Relaxed structures from a DFT study of interstitial H near the interface of SiO2 on Si(001) (model 3)

They can include metastable forms and reference structures, such as a clean host or a free molecule. Learned potentials proposed many of the starting structures, and made any amorphous part.

A periodic cell (H7O69Si133, charge -1), relaxed in r2SCAN:
209
Lattice="10.8886 0 0 0 10.8886 0 0.5359 0.1607 30.0152" pbc="T T T"
O 2.819 8.183 0.147
O 8.325 2.698 0.234
Si 4.402 4.101 0.616
Si 1.664 7.09 0.592
Si 3.942 9.306 0.612
Si 1.292 1.272 0.704
Si 9.149 9.092 0.73
Si 7.252 1.553 0.751
Si 9.443 3.766 0.816
Si 7.458 7.371 0.757
Si 2.823 5.402 1.84
Si 5.583 8.2 1.935
Si 2.838 0.025 1.96
Si 5.679 2.763 2.04
Si 8.33 5.51 1.956
Si 0.097 8.198 1.958
Si 8.302 10.837 2.082
Si 0.049 2.607 2.165
Si 4.232 1.38 3.32
Si 1.49 4.079 3.314
Si 4.223 6.755 3.256
Si 1.46 9.56 3.338
Si 6.986 4.155 3.388
Si 9.717 6.783 3.369
Si 6.844 9.56 3.401
Si 9.631 1.259 3.509
Si 2.854 8.146 4.632
Si 2.858 2.731 4.687
Si 0.164 5.425 4.732
Si 5.56 5.461 4.715
Si 8.281 8.161 4.686
Si 5.534 0.035 4.76
Si 8.293 2.731 4.753
Si 0.146 10.839 4.808
Si 1.502 1.369 6.087
Si 6.915 1.387 6.109
Si 4.209 4.089 6.073
Si 9.68 4.069 6.097
Si 1.52 6.809 6.064
Si 6.929 6.817 6.079
Si 4.174 9.512 6.061
Si 9.631 9.49 6.107
Si 8.295 5.436 7.428
Si 2.861 5.451 7.448
Si 11.017 8.139 7.437
Si 5.557 8.179 7.438
Si 2.835 10.879 7.44
Si 0.138 2.709 7.465
Si 5.56 2.743 7.455
Si 8.285 10.893 7.452
Si 4.194 1.368 8.785
Si 9.649 1.355 8.833
Si 1.502 4.076 8.809
Si 6.939 4.091 8.814
Si 4.215 6.814 8.827
Si 9.663 6.78 8.796
Si 1.467 9.52 8.803
Si 6.907 9.545 8.81
Si 8.281 8.147 10.125
Si 2.866 2.722 10.175
Si 8.283 2.728 10.195
Si 11.019 5.418 10.16
Si 5.59 5.45 10.183
Si 2.832 8.18 10.179
Si 5.539 10.926 10.157
Si 11.009 10.87 10.186
Si 1.509 1.349 11.526
Si 6.866 1.396 11.549
Si 4.238 4.083 11.548
Si 1.488 6.768 11.524
Si 6.954 6.812 11.544
Si 9.613 9.489 11.504
Si 4.184 9.581 11.528
Si 9.666 4.087 11.553
Si 10.944 8.077 12.846
Si 5.571 8.219 12.83
Si 8.193 10.835 12.815
Si 11.046 2.705 12.867
Si 2.899 5.452 12.899
Si 8.313 5.452 12.935
Si 5.56 2.771 13.001
Si 2.845 10.917 12.956
Si 9.575 1.309 14.066
Si 1.431 9.418 14.133
Si 1.549 4.058 14.232
Si 4.271 6.888 14.222
Si 6.873 9.524 14.279
Si 4.204 1.396 14.392
Si 6.958 4.167 14.367
Si 9.639 6.794 14.361
Si 10.874 10.744 15.367
Si 8.366 2.67 15.545
Si 2.818 8.178 15.545
Si 11.092 5.389 15.608
Si 3.048 2.975 15.745
Si 5.762 5.782 15.681
Si 8.225 8.191 15.684
Si 5.559 10.882 15.715
O 1.063 0.908 16.022
Si 10.108 3.634 16.793
Si 7.254 1.143 16.946
Si 4.212 4.627 16.869
Si 1.787 6.563 16.906
Si 9.406 9.761 16.91
Si 3.979 9.623 16.958
Si 0.826 1.993 17.204
O 2.34 2.592 17.23
Si 6.831 7.187 17.317
O 3.001 5.594 17.427
O 8.367 10.925 17.435
H 3.021 10.6 17.548
O 5.002 3.97 18.125
O 6.76 2 18.239
H 9.727 3.992 18.17
O 1.069 7.219 18.206
O 10.007 9.008 18.233
O 11.205 1.149 18.483
Si 5.315 8.585 18.56
O 7.56 4.477 18.806
Si 6.324 3.426 18.871
O 9.539 6.432 18.854
Si 10.597 7.663 18.943
Si 7.967 6.036 19.114
O 6.016 9.96 19.171
O 4.79 7.69 19.77
Si 10.987 1.174 20.085
O 5.912 3.214 20.397
O 9.417 1.227 20.496
O 10.945 8.06 20.466
O 0.818 2.497 20.603
O 4.684 0.893 20.672
O 7.781 6.268 20.713
Si 5.708 10.519 20.677
O 0.71 10.675 20.661
O 3.331 3.084 21
Si 4.769 2.412 21.212
O 2.96 7.011 21.167
O 7.083 0.233 21.265
Si 10.89 9.4 21.371
O 1.447 4.852 21.52
Si 4.44 7.797 21.534
Si 8.63 0.328 21.6
Si 1.83 3.278 21.576
O 5.109 9.355 21.573
O 9.321 9.751 21.612
O 5.564 6.657 21.991
Si 2.306 6.032 22.239
Si 7.036 6.113 22.161
O 7.057 4.556 22.672
O 5.261 2.53 22.754
O 0.736 9.172 22.777
H 3.918 8.075 22.935
O 1.639 2.613 23.039
O 8.786 0.991 23.063
O 3.454 5.228 23.082
O 7.82 6.962 23.318
O 1.384 6.711 23.393
Si 6.236 3.512 23.6
H 2.02 3.074 23.794
Si 0.716 8.059 23.943
O 10.095 7.717 24.355
Si 8.097 1.205 24.499
O 7.214 2.559 24.477
Si 3.909 5.111 24.606
O 5.337 4.363 24.65
Si 8.626 7.202 24.689
O 7.198 10.787 24.9
O 1.434 8.654 25.25
O 2.75 4.175 25.285
O 4.017 6.527 25.365
O 8.717 5.794 25.518
O 9.312 1.409 25.553
O 7.968 8.346 25.651
O 5.449 8.801 25.708
Si 6.892 9.532 25.887
H 2.88 10.63 25.905
O 0.76 2.67 26.151
Si 4.546 7.639 26.404
Si 2.188 9.448 26.426
Si 10.162 2.22 26.648
Si 2.041 3.554 26.585
O 9.371 3.598 27.001
Si 8.972 5.176 26.986
O 3.274 8.402 27.068
O 3.118 2.607 27.333
O 5.304 4.133 27.417
O 6.933 10.164 27.398
O 5.413 6.824 27.528
O 1.114 9.948 27.547
O 1.633 4.769 27.569
O 5.374 1.427 27.733
O 10.183 6.02 27.697
O 7.613 5.342 27.844
O 10.374 1.187 27.892
Si 4.572 2.804 28
Si 6.026 5.434 28.087
Si 6.161 0.208 28.465
Si 0.585 5.513 28.539
Si 11.042 10.752 28.563
O 9.928 9.728 29.171
O 1.385 6.71 29.281
H 7.702 7.294 29.341
O 5.112 10.173 29.293
O 7.222 0.907 29.465
O 4.417 3.094 29.593
O 10.927 4.435 29.609
H 2.345 2.372 29.721
O 5.759 5.348 29.698
O 0.967 0.309 29.89

A periodic cell (H7O69Si133, charge +1), relaxed in r2SCAN:
209
Lattice="10.8886 0 0 0 10.8886 0 0.5359 0.1607 30.0152" pbc="T T T"
O 8.318 2.658 0.233
O 2.813 8.168 0.182
Si 1.27 1.254 0.646
Si 4.438 4.035 0.623
Si 1.656 7.079 0.587
Si 3.959 9.29 0.566
Si 7.244 1.49 0.677
Si 7.438 7.341 0.726
Si 9.116 9.072 0.709
Si 9.44 3.741 0.762
Si 2.845 5.38 1.837
Si 2.829 0.012 1.923
Si 8.319 5.485 1.933
Si 5.583 8.18 1.932
Si 0.08 8.195 1.965
Si 0.065 2.603 2.137
Si 5.691 2.69 2.058
Si 8.298 10.815 2.093
Si 4.223 6.743 3.237
Si 4.219 1.34 3.306
Si 1.494 4.071 3.292
Si 9.705 6.763 3.347
Si 1.462 9.555 3.306
Si 6.985 4.127 3.357
Si 6.839 9.539 3.393
Si 9.634 1.263 3.47
Si 2.853 8.137 4.629
Si 2.856 2.715 4.68
Si 0.165 5.415 4.72
Si 5.566 5.447 4.707
Si 8.28 8.141 4.687
Si 8.297 2.721 4.754
Si 0.145 10.832 4.795
Si 5.527 10.902 4.763
Si 4.21 4.079 6.05
Si 1.515 6.8 6.045
Si 1.498 1.359 6.07
Si 6.913 1.373 6.089
Si 9.684 4.064 6.082
Si 6.927 6.802 6.067
Si 4.172 9.497 6.054
Si 9.631 9.483 6.086
Si 2.862 5.443 7.44
Si 8.3 5.428 7.428
Si 0.134 8.134 7.433
Si 5.555 8.166 7.438
Si 2.836 10.87 7.44
Si 8.284 10.884 7.448
Si 0.139 2.702 7.464
Si 5.564 2.736 7.451
Si 4.194 1.367 8.771
Si 9.646 1.352 8.819
Si 1.504 4.072 8.795
Si 6.939 4.087 8.802
Si 4.213 6.807 8.814
Si 9.662 6.779 8.783
Si 1.467 9.517 8.793
Si 6.905 9.538 8.797
Si 8.282 8.145 10.122
Si 2.869 2.721 10.174
Si 8.284 2.726 10.195
Si 5.591 5.448 10.18
Si 11.023 5.419 10.158
Si 2.835 8.177 10.179
Si 5.541 10.925 10.156
Si 11.01 10.87 10.181
Si 1.506 1.353 11.513
Si 6.865 1.401 11.54
Si 4.237 4.086 11.536
Si 9.667 4.088 11.542
Si 1.49 6.771 11.514
Si 6.953 6.813 11.532
Si 9.612 9.494 11.49
Si 4.18 9.586 11.518
Si 10.948 8.088 12.836
Si 5.571 8.224 12.824
Si 8.202 10.845 12.812
Si 11.051 2.709 12.871
Si 2.898 5.451 12.896
Si 8.315 5.454 12.93
Si 5.558 2.777 12.996
Si 2.842 10.925 12.953
Si 9.578 1.322 14.068
Si 1.417 9.441 14.126
Si 1.548 4.064 14.232
Si 4.265 6.894 14.205
Si 9.651 6.799 14.338
Si 6.874 9.536 14.259
Si 4.191 1.415 14.381
Si 6.958 4.168 14.353
Si 10.873 10.763 15.392
Si 8.371 2.683 15.548
Si 2.802 8.182 15.523
Si 11.09 5.397 15.606
Si 8.251 8.21 15.647
Si 5.756 5.779 15.66
Si 5.567 10.911 15.688
Si 3.043 2.987 15.763
O 1.053 0.916 16.067
Si 10.104 3.653 16.8
Si 7.249 1.163 16.945
Si 4.212 4.643 16.879
Si 1.778 6.576 16.904
Si 3.98 9.643 16.891
Si 9.396 9.773 16.92
Si 0.819 2.012 17.246
O 2.335 2.613 17.243
Si 6.893 7.161 17.254
O 3.002 5.619 17.422
O 8.334 10.919 17.433
H 3.054 10.583 17.581
O 5.005 4.014 18.143
O 6.738 2.015 18.229
H 9.703 4.031 18.165
O 1.067 7.233 18.202
O 9.989 9.009 18.232
Si 5.353 8.565 18.405
O 11.193 1.206 18.539
Si 6.306 3.428 18.899
O 7.548 4.48 18.862
O 9.55 6.449 18.905
Si 10.606 7.689 18.965
Si 7.974 6.043 19.11
O 5.952 9.867 19.215
O 4.753 7.535 19.531
Si 10.931 1.237 20.143
O 5.859 3.165 20.401
O 9.341 1.191 20.487
O 11.018 8.124 20.456
O 0.714 2.602 20.655
O 7.684 6.375 20.669
Si 5.639 10.443 20.719
O 0.707 10.764 20.726
O 4.673 0.845 20.757
O 3.287 3.012 21.057
Si 4.541 7.705 21.149
Si 4.744 2.381 21.273
O 7.045 10.908 21.321
O 1.588 4.975 21.433
Si 10.926 9.444 21.401
O 3.023 7.275 21.484
O 4.868 9.252 21.502
Si 8.594 0.277 21.626
Si 1.794 3.357 21.589
O 9.35 9.733 21.639
O 5.528 6.757 21.988
Si 7.021 6.166 22.151
Si 2.324 6.093 22.348
O 6.965 4.604 22.567
O 5.27 2.541 22.795
O 0.79 9.176 22.786
O 8.737 1.014 23.033
O 1.515 2.814 23.079
O 3.485 5.294 23.143
O 7.811 6.964 23.296
O 1.33 6.714 23.449
Si 6.258 3.563 23.595
H 1.979 3.198 23.831
Si 0.665 8.091 23.976
H 6.342 9.27 24.153
O 10.029 7.802 24.323
O 7.34 2.725 24.43
Si 8.156 1.321 24.512
O 5.382 4.414 24.663
Si 3.941 5.129 24.675
Si 8.576 7.24 24.701
O 7.263 0.162 25.115
O 2.797 4.153 25.307
O 1.404 8.67 25.27
O 9.477 1.558 25.421
O 4.003 6.526 25.45
O 8.759 5.795 25.468
Si 6.727 9.514 25.605
O 7.872 8.288 25.689
O 5.247 8.822 26.066
H 2.939 10.508 26.085
O 0.798 2.724 26.237
Si 2.13 9.37 26.523
Si 10.181 2.28 26.646
Si 2.09 3.581 26.633
Si 4.421 7.59 26.607
O 9.36 3.633 27.032
Si 8.973 5.211 26.95
O 3.043 8.213 27.23
O 6.925 10.095 27.288
O 3.142 2.615 27.379
O 5.383 4.056 27.464
O 1.704 4.822 27.598
O 1.013 9.934 27.568
O 5.367 1.367 27.744
O 10.198 6.042 27.671
O 5.239 6.716 27.726
O 7.613 5.427 27.803
O 10.307 1.212 27.883
Si 4.609 2.745 28.021
Si 6.043 5.386 28.13
Si 6.2 10.994 28.352
Si 0.585 5.524 28.513
Si 10.952 10.771 28.547
O 9.843 9.749 29.179
O 1.331 6.713 29.326
H 7.677 7.284 29.312
O 5.138 10.118 29.266
O 7.227 0.826 29.428
O 4.423 3.04 29.625
O 10.913 4.419 29.565
H 2.327 2.337 29.654
O 5.888 5.231 29.765
O 0.878 0.313 29.897

A periodic cell (H7O69Si133, charge +1), relaxed in r2SCAN:
209
Lattice="10.8886 0 0 0 10.8886 0 0.5359 0.1607 30.0152" pbc="T T T"
O 2.793 8.197 0.136
O 8.299 2.711 0.234
Si 4.401 4.107 0.647
Si 1.638 7.105 0.594
Si 3.915 9.314 0.623
Si 1.285 1.292 0.716
Si 9.129 9.102 0.747
Si 7.239 1.567 0.782
Si 9.411 3.787 0.817
Si 7.441 7.382 0.767
Si 2.809 5.418 1.837
Si 5.564 8.214 1.937
Si 2.825 0.038 1.969
Si 8.311 5.524 1.969
Si 0.08 8.21 1.967
Si 5.668 2.771 2.069
Si 8.293 10.849 2.097
Si 10.923 2.634 2.155
Si 4.218 1.386 3.335
Si 1.48 4.093 3.314
Si 4.209 6.769 3.257
Si 1.446 9.572 3.343
Si 6.976 4.17 3.404
Si 9.705 6.793 3.377
Si 6.83 9.569 3.406
Si 9.626 1.279 3.509
Si 2.842 8.158 4.634
Si 2.844 2.743 4.69
Si 0.155 5.436 4.734
Si 5.545 5.475 4.72
Si 8.269 8.171 4.688
Si 5.524 0.042 4.768
Si 8.286 2.742 4.759
Si 0.136 10.855 4.81
Si 1.493 1.38 6.09
Si 6.907 1.396 6.11
Si 4.198 4.099 6.073
Si 9.674 4.08 6.099
Si 1.511 6.819 6.064
Si 6.919 6.827 6.08
Si 4.165 9.519 6.063
Si 9.62 9.502 6.105
Si 8.287 5.446 7.426
Si 2.852 5.461 7.446
Si 5.549 8.188 7.437
Si 11.008 8.15 7.432
Si 2.828 10.888 7.439
Si 11.019 2.718 7.465
Si 5.551 2.752 7.453
Si 8.276 10.902 7.451
Si 4.189 1.376 8.783
Si 9.642 1.362 8.829
Si 1.496 4.084 8.805
Si 6.933 4.098 8.809
Si 4.21 6.821 8.822
Si 9.656 6.789 8.791
Si 1.46 9.528 8.798
Si 6.9 9.552 8.807
Si 8.276 8.155 10.118
Si 2.858 2.728 10.169
Si 8.277 2.734 10.188
Si 11.012 5.426 10.152
Si 5.584 5.456 10.174
Si 2.828 8.187 10.171
Si 5.534 10.934 10.153
Si 11.004 10.878 10.178
Si 1.502 1.356 11.52
Si 6.866 1.399 11.542
Si 4.233 4.087 11.537
Si 9.664 4.088 11.543
Si 1.487 6.773 11.511
Si 6.951 6.816 11.531
Si 9.61 9.496 11.493
Si 4.177 9.59 11.52
Si 10.948 8.086 12.826
Si 5.568 8.226 12.811
Si 8.204 10.848 12.81
Si 11.041 2.709 12.865
Si 2.89 5.45 12.886
Si 8.31 5.452 12.918
Si 2.837 10.925 12.948
Si 5.551 2.769 12.986
Si 9.583 1.314 14.082
Si 1.414 9.435 14.125
Si 1.547 4.055 14.228
Si 4.262 6.895 14.193
Si 6.96 4.153 14.34
Si 9.655 6.787 14.327
Si 6.871 9.533 14.253
Si 4.189 1.407 14.384
Si 10.873 10.748 15.392
Si 2.8 8.175 15.517
Si 8.359 2.674 15.551
Si 11.089 5.388 15.598
Si 5.741 5.75 15.63
Si 8.261 8.207 15.626
Si 5.566 10.901 15.689
Si 3.031 2.971 15.755
O 1.065 0.862 16.118
Si 10.105 3.636 16.791
Si 7.249 1.145 16.946
Si 4.199 4.628 16.855
Si 1.785 6.561 16.886
Si 3.982 9.624 16.899
Si 9.391 9.761 16.913
Si 0.819 2 17.242
Si 6.887 7.142 17.206
O 2.332 2.603 17.257
O 3.007 5.612 17.436
O 8.334 10.904 17.462
H 3.082 10.546 17.65
O 4.994 3.995 18.136
H 9.732 4.001 18.172
O 1.079 7.218 18.208
O 6.73 1.973 18.268
O 9.976 8.998 18.257
Si 5.371 8.525 18.378
O 11.198 1.213 18.57
Si 6.295 3.408 18.868
O 7.549 4.449 18.863
O 9.551 6.422 18.915
Si 10.608 7.664 18.933
Si 7.972 6.017 19.021
O 5.987 9.801 19.251
O 4.803 7.491 19.552
Si 10.913 1.18 20.147
O 5.852 3.213 20.406
O 9.322 1.063 20.514
O 10.994 8.054 20.465
O 7.691 6.319 20.646
Si 5.648 10.391 20.721
O 0.681 10.699 20.738
O 4.747 0.834 20.766
O 0.656 2.523 20.76
O 3.263 2.936 21.058
Si 4.54 7.683 21.136
Si 4.754 2.38 21.245
Si 10.948 9.366 21.4
O 7.049 10.749 21.429
O 1.579 4.901 21.484
O 3.043 7.201 21.489
O 4.835 9.229 21.527
Si 1.783 3.277 21.628
Si 8.598 0.171 21.661
O 9.358 9.608 21.758
O 5.562 6.781 22.048
Si 6.995 6.09 22.062
Si 2.356 6.017 22.353
H 8.356 7.859 22.637
O 7.046 4.651 22.749
O 5.276 2.57 22.774
O 0.85 9.111 22.776
O 8.747 0.934 23.066
O 1.56 2.75 23.134
O 3.537 5.229 23.132
O 7.972 7.116 23.161
O 1.398 6.66 23.486
Si 6.239 3.522 23.653
H 2.01 3.175 23.872
Si 0.785 8.061 23.99
O 10.121 7.773 24.344
Si 8.108 1.201 24.517
O 7.271 2.589 24.462
O 5.37 4.371 24.714
Si 3.935 5.11 24.688
Si 8.701 7.259 24.795
O 7.161 10.816 24.918
O 2.756 4.194 25.321
O 1.481 8.66 25.284
O 4.039 6.57 25.357
O 9.343 1.384 25.535
O 8.672 5.806 25.46
O 7.95 8.396 25.62
O 5.444 8.807 25.716
Si 6.855 9.582 25.931
H 2.903 10.64 25.957
O 0.763 2.685 26.163
Si 4.549 7.651 26.456
Si 2.2 9.471 26.493
Si 10.169 2.212 26.648
Si 2.041 3.557 26.631
O 9.336 3.589 26.923
Si 8.964 5.16 26.964
O 3.279 8.407 27.111
O 3.126 2.603 27.34
O 5.29 4.146 27.424
O 6.927 10.177 27.428
O 5.425 6.826 27.543
O 1.64 4.779 27.594
O 10.2 6.021 27.585
O 1.089 9.961 27.556
O 5.382 1.439 27.731
O 7.608 5.356 27.796
O 10.358 1.194 27.893
Si 4.574 2.808 28.027
Si 6.028 5.428 28.114
Si 6.143 0.226 28.508
Si 0.562 5.537 28.532
Si 11.02 10.763 28.594
O 9.906 9.737 29.176
O 1.341 6.74 29.27
H 7.699 7.303 29.345
O 5.078 10.179 29.286
O 7.205 0.916 29.493
O 4.42 3.102 29.608
O 10.832 4.469 29.557
H 2.335 2.377 29.716
O 5.788 5.335 29.714
O 0.957 0.326 29.898

A periodic cell (H7O69Si133, net moment 1 μB), relaxed in r2SCAN:
209
Lattice="10.8886 0 0 0 10.8886 0 0.5359 0.1607 30.0152" pbc="T T T"
O 2.81 8.184 0.163
O 8.325 2.699 0.252
Si 4.412 4.103 0.637
Si 1.656 7.091 0.613
Si 3.919 9.313 0.644
Si 1.273 1.314 0.718
Si 9.143 9.106 0.742
Si 7.251 1.565 0.792
Si 9.435 3.773 0.839
Si 7.453 7.381 0.765
Si 2.824 5.403 1.851
Si 5.578 8.209 1.946
Si 2.808 0.035 1.969
Si 8.325 5.522 1.966
Si 0.091 8.206 1.969
Si 5.681 2.774 2.07
Si 8.305 10.843 2.105
Si 0.04 2.625 2.195
Si 4.222 1.383 3.326
Si 1.494 4.088 3.331
Si 4.226 6.758 3.266
Si 6.992 4.165 3.407
Si 9.716 6.79 3.378
Si 1.454 9.563 3.354
Si 6.844 9.563 3.414
Si 9.633 1.262 3.531
Si 2.857 8.15 4.639
Si 2.86 2.736 4.698
Si 0.167 5.436 4.74
Si 5.564 5.466 4.728
Si 8.283 8.164 4.695
Si 5.532 0.041 4.763
Si 8.297 2.736 4.769
Si 0.147 10.842 4.826
Si 1.51 1.372 6.096
Si 6.916 1.388 6.114
Si 4.216 4.09 6.081
Si 9.689 4.075 6.103
Si 1.525 6.814 6.072
Si 6.937 6.818 6.085
Si 4.181 9.517 6.064
Si 9.634 9.489 6.118
Si 8.307 5.439 7.433
Si 0.136 8.141 7.445
Si 5.567 8.181 7.435
Si 2.845 10.882 7.444
Si 0.148 2.715 7.468
Si 5.567 2.743 7.461
Si 2.869 5.453 7.45
Si 8.289 10.893 7.455
Si 4.205 1.368 8.792
Si 9.66 1.357 8.826
Si 1.515 4.076 8.812
Si 6.951 4.091 8.813
Si 4.227 6.819 8.82
Si 9.677 6.777 8.804
Si 1.481 9.521 8.804
Si 6.921 9.535 8.81
Si 8.302 8.146 10.131
Si 5.546 10.907 10.149
Si 2.879 2.726 10.179
Si 8.297 2.725 10.187
Si 11.039 5.418 10.166
Si 5.604 5.458 10.17
Si 2.846 8.176 10.177
Si 11.027 10.877 10.176
Si 1.526 1.346 11.526
Si 6.882 1.373 11.518
Si 4.25 4.104 11.536
Si 9.687 4.076 11.546
Si 1.513 6.768 11.53
Si 6.968 6.806 11.539
Si 9.651 9.49 11.495
Si 4.193 9.57 11.531
Si 5.579 8.203 12.828
Si 8.224 10.831 12.789
Si 11.068 2.701 12.87
Si 5.569 2.752 12.937
Si 8.331 5.439 12.917
Si 2.925 5.465 12.919
Si 10.991 8.095 12.85
Si 2.85 10.903 12.958
Si 9.609 1.284 14.057
Si 1.568 4.06 14.237
Si 1.476 9.406 14.193
Si 6.899 9.52 14.237
Si 4.206 1.42 14.345
Si 6.986 4.085 14.296
Si 9.666 6.798 14.319
Si 4.305 6.89 14.264
Si 10.876 10.727 15.391
Si 8.422 2.669 15.522
Si 11.124 5.432 15.586
Si 5.79 5.631 15.614
Si 8.255 8.188 15.635
Si 5.649 10.969 15.617
Si 2.918 8.22 15.659
Si 3.04 2.949 15.757
O 0.997 0.925 16.089
Si 10.113 3.701 16.774
Si 7.306 1.172 16.926
Si 4.215 4.576 16.884
Si 1.811 6.566 16.933
Si 9.392 9.737 16.92
Si 4.002 9.938 16.889
Si 0.791 2.041 17.243
O 2.326 2.587 17.248
Si 6.985 6.95 17.172
H 3.021 10.944 17.341
O 2.963 5.507 17.442
O 8.335 10.887 17.461
H 9.654 4.07 18.125
Si 4.997 7.697 18.145
O 6.751 1.992 18.222
O 5.012 3.998 18.185
O 9.989 8.961 18.24
O 1.077 7.169 18.262
O 4.658 9.288 18.274
O 11.158 1.251 18.556
Si 6.289 3.364 18.939
O 7.537 4.409 19.034
O 9.553 6.414 19.005
Si 10.61 7.655 18.988
Si 7.979 5.98 19.167
O 4.945 7.036 19.634
Si 10.855 1.245 20.138
O 5.796 3.022 20.424
O 9.258 1.166 20.462
O 11.008 8.129 20.484
O 0.596 2.603 20.725
O 7.674 6.368 20.732
O 0.638 10.782 20.739
O 3.2 3.057 21.026
Si 4.595 7.539 21.136
O 6.967 10.742 21.062
O 4.518 0.816 21.162
O 4.826 9.12 21.218
Si 4.633 2.415 21.355
Si 10.882 9.453 21.407
Si 8.467 0.218 21.527
O 1.482 4.968 21.501
O 3.051 7.179 21.452
Si 1.713 3.351 21.611
O 9.302 9.725 21.665
Si 5.476 10.512 21.69
Si 7.067 6.171 22.226
O 5.564 6.774 22.179
Si 2.305 6.068 22.356
O 7.048 4.609 22.684
O 0.748 9.212 22.804
O 5.136 2.721 22.865
O 8.447 0.972 22.954
O 1.514 2.78 23.108
O 3.453 5.247 23.151
H 5.553 10.529 23.152
O 7.873 7.02 23.346
O 1.371 6.762 23.465
Si 6.219 3.614 23.67
H 1.998 3.183 23.837
Si 0.72 8.136 24.003
O 10.11 7.806 24.441
Si 8.036 1.242 24.485
O 7.165 2.611 24.515
O 5.402 4.538 24.721
Si 3.92 5.17 24.687
Si 8.647 7.249 24.748
O 7.199 10.84 25.026
O 2.803 4.188 25.347
O 1.51 8.738 25.255
O 9.373 1.483 25.368
O 3.961 6.631 25.361
O 8.733 5.821 25.523
O 7.957 8.371 25.698
O 5.444 8.838 25.745
Si 6.891 9.557 25.974
H 2.92 10.691 26.006
O 0.782 2.683 26.151
Si 4.538 7.679 26.455
Si 2.211 9.504 26.491
Si 10.161 2.227 26.568
Si 2.056 3.552 26.631
O 9.356 3.591 26.942
Si 8.974 5.17 26.987
O 3.28 8.443 27.133
O 3.119 2.588 27.371
O 5.288 4.128 27.427
O 5.408 6.812 27.523
O 6.935 10.137 27.491
O 1.641 4.77 27.598
O 1.095 9.964 27.571
O 5.388 1.422 27.738
O 10.186 6.002 27.701
O 10.293 1.15 27.781
O 7.607 5.331 27.827
Si 4.58 2.791 28.028
Si 6.024 5.423 28.097
Si 6.149 0.215 28.523
Si 0.582 5.509 28.565
Si 10.997 10.787 28.552
O 9.91 9.755 29.182
O 1.372 6.713 29.299
H 7.704 7.298 29.347
O 5.074 10.196 29.323
O 7.203 0.92 29.514
O 4.448 3.079 29.618
O 10.918 4.424 29.619
O 5.764 5.346 29.703
O 0.91 0.428 29.845
H 2.366 2.438 29.782
